Relaxed structures: WIr8

Films of WIr8 with (001) faces were cut to different thicknesses. Each has the bulk's composition, and bare surfaces. The in-plane lattice was held at the bulk's, and all atoms relaxed.

The (001) surface of WIr8 (I4/mmm), 3.8 Å film, relaxed in r2SCAN:
18
Lattice="8.1895 0 0 0 8.1895 0 0 0 14.9195" pbc="T T F"
Ir 1.371 1.371 6.606
Ir 4.095 1.371 6.582
Ir 6.819 1.371 6.606
Ir 1.371 4.095 6.582
Ir 6.819 4.095 6.582
Ir 1.371 6.819 6.606
Ir 4.095 6.819 6.582
Ir 6.819 6.819 6.606
W 4.095 4.095 6.689
W 0 0 8.23
Ir 2.724 0 8.337
Ir 5.465 0 8.337
Ir 0 2.724 8.337
Ir 2.724 2.724 8.313
Ir 5.466 2.724 8.313
Ir 0 5.465 8.337
Ir 2.724 5.466 8.313
Ir 5.466 5.466 8.313

The (001) surface of WIr8 (I4/mmm), 3.8 Å film, relaxed in PBEsol:
18
Lattice="8.157 0 0 0 8.157 0 0 0 14.9195" pbc="T T F"
Ir 1.36 1.36 6.611
Ir 4.079 1.36 6.582
Ir 6.797 1.36 6.611
Ir 1.36 4.079 6.582
Ir 6.797 4.079 6.582
Ir 1.36 6.797 6.611
Ir 4.079 6.797 6.582
Ir 6.797 6.797 6.611
W 4.079 4.079 6.664
W 0 0 8.255
Ir 2.718 0 8.338
Ir 5.439 0 8.338
Ir 0 2.718 8.338
Ir 2.718 2.718 8.308
Ir 5.439 2.718 8.308
Ir 0 5.439 8.338
Ir 2.718 5.439 8.308
Ir 5.439 5.439 8.308

The (001) surface of WIr8 (I4/mmm), 5.8 Å film, relaxed in r2SCAN:
27
Lattice="8.1895 0 0 0 8.1895 0 0 0 16.839" pbc="T T F"
Ir 1.354 1.354 6.586
Ir 4.095 1.369 6.592
Ir 6.835 1.354 6.586
Ir 1.369 4.095 6.592
W 4.095 4.095 6.564
Ir 6.821 4.095 6.592
Ir 1.354 6.835 6.586
Ir 4.095 6.821 6.592
Ir 6.835 6.835 6.586
W 0 0 8.419
Ir 2.698 0 8.419
Ir 5.492 0 8.419
Ir 0 2.698 8.419
Ir 2.784 2.784 8.419
Ir 5.406 2.784 8.419
Ir 2.784 5.406 8.419
Ir 5.406 5.406 8.419
Ir 0 5.492 8.419
Ir 4.095 1.369 10.247
Ir 1.369 4.095 10.247
Ir 6.821 4.095 10.247
Ir 4.095 6.821 10.247
Ir 1.354 1.354 10.253
Ir 6.835 1.354 10.253
W 4.095 4.095 10.275
Ir 1.354 6.835 10.253
Ir 6.835 6.835 10.253

The (001) surface of WIr8 (I4/mmm), 5.8 Å film, relaxed in PBEsol:
27
Lattice="8.157 0 0 0 8.157 0 0 0 16.839" pbc="T T F"
Ir 1.35 1.35 6.591
Ir 4.079 1.364 6.595
Ir 6.807 1.35 6.591
Ir 1.364 4.079 6.595
W 4.079 4.079 6.561
Ir 6.793 4.079 6.595
Ir 1.35 6.807 6.591
Ir 4.079 6.793 6.595
Ir 6.807 6.807 6.591
W 0 0 8.419
Ir 2.693 0 8.419
Ir 5.464 0 8.419
Ir 0 2.693 8.419
Ir 2.768 2.768 8.419
Ir 5.389 2.768 8.419
Ir 2.768 5.389 8.419
Ir 5.389 5.389 8.419
Ir 0 5.464 8.419
Ir 1.35 1.35 10.248
Ir 4.079 1.364 10.244
Ir 6.807 1.35 10.248
Ir 1.364 4.079 10.244
Ir 6.793 4.079 10.244
Ir 1.35 6.807 10.248
Ir 4.079 6.793 10.244
Ir 6.807 6.807 10.248
W 4.079 4.079 10.278

The (001) surface of WIr8 (I4/mmm), 7.7 Å film, relaxed in r2SCAN:
36
Lattice="8.1895 0 0 0 8.1895 0 0 0 18.7585" pbc="T T F"
Ir 1.36 1.36 6.581
Ir 4.095 1.355 6.574
Ir 6.83 1.36 6.581
Ir 1.355 4.095 6.574
W 4.095 4.095 6.568
Ir 6.835 4.095 6.574
Ir 1.36 6.83 6.581
Ir 4.095 6.835 6.574
Ir 6.83 6.83 6.581
W 0 0 8.319
Ir 2.7 0 8.42
Ir 5.49 0 8.42
Ir 0 2.7 8.42
Ir 2.769 2.769 8.35
Ir 5.421 2.769 8.35
Ir 2.769 5.421 8.35
Ir 5.421 5.421 8.35
Ir 0 5.49 8.42
Ir 4.095 1.395 10.339
Ir 1.395 4.095 10.339
Ir 6.795 4.095 10.339
Ir 4.095 6.795 10.339
Ir 1.326 1.326 10.408
Ir 6.863 1.326 10.408
W 4.095 4.095 10.44
Ir 1.326 6.863 10.408
Ir 6.863 6.863 10.408
W 0 0 12.19
Ir 2.74 0 12.184
Ir 5.45 0 12.184
Ir 0 2.74 12.184
Ir 2.735 2.735 12.177
Ir 5.455 2.735 12.177
Ir 0 5.45 12.184
Ir 2.735 5.455 12.177
Ir 5.455 5.455 12.177

The (001) surface of WIr8 (I4/mmm), 7.7 Å film, relaxed in PBEsol:
36
Lattice="8.157 0 0 0 8.157 0 0 0 18.7585" pbc="T T F"
Ir 1.354 1.354 6.588
Ir 4.079 1.352 6.582
Ir 6.803 1.354 6.588
Ir 1.352 4.079 6.582
W 4.079 4.079 6.574
Ir 6.805 4.079 6.582
Ir 1.354 6.803 6.588
Ir 4.079 6.805 6.582
Ir 6.803 6.803 6.588
W 0 0 8.334
Ir 2.694 0 8.421
Ir 5.463 0 8.421
Ir 0 2.694 8.421
Ir 2.755 2.755 8.361
Ir 5.402 2.755 8.361
Ir 2.755 5.402 8.361
Ir 5.402 5.402 8.361
Ir 0 5.463 8.421
Ir 4.079 1.384 10.337
Ir 1.384 4.079 10.337
Ir 6.773 4.079 10.337
Ir 4.079 6.773 10.337
Ir 1.324 1.324 10.397
Ir 6.833 1.324 10.397
W 4.079 4.079 10.425
Ir 1.324 6.833 10.397
Ir 6.833 6.833 10.397
W 0 0 12.185
Ir 2.727 0 12.176
Ir 5.43 0 12.176
Ir 0 2.727 12.176
Ir 2.724 2.724 12.17
Ir 5.433 2.724 12.17
Ir 0 5.43 12.176
Ir 2.724 5.433 12.17
Ir 5.433 5.433 12.17
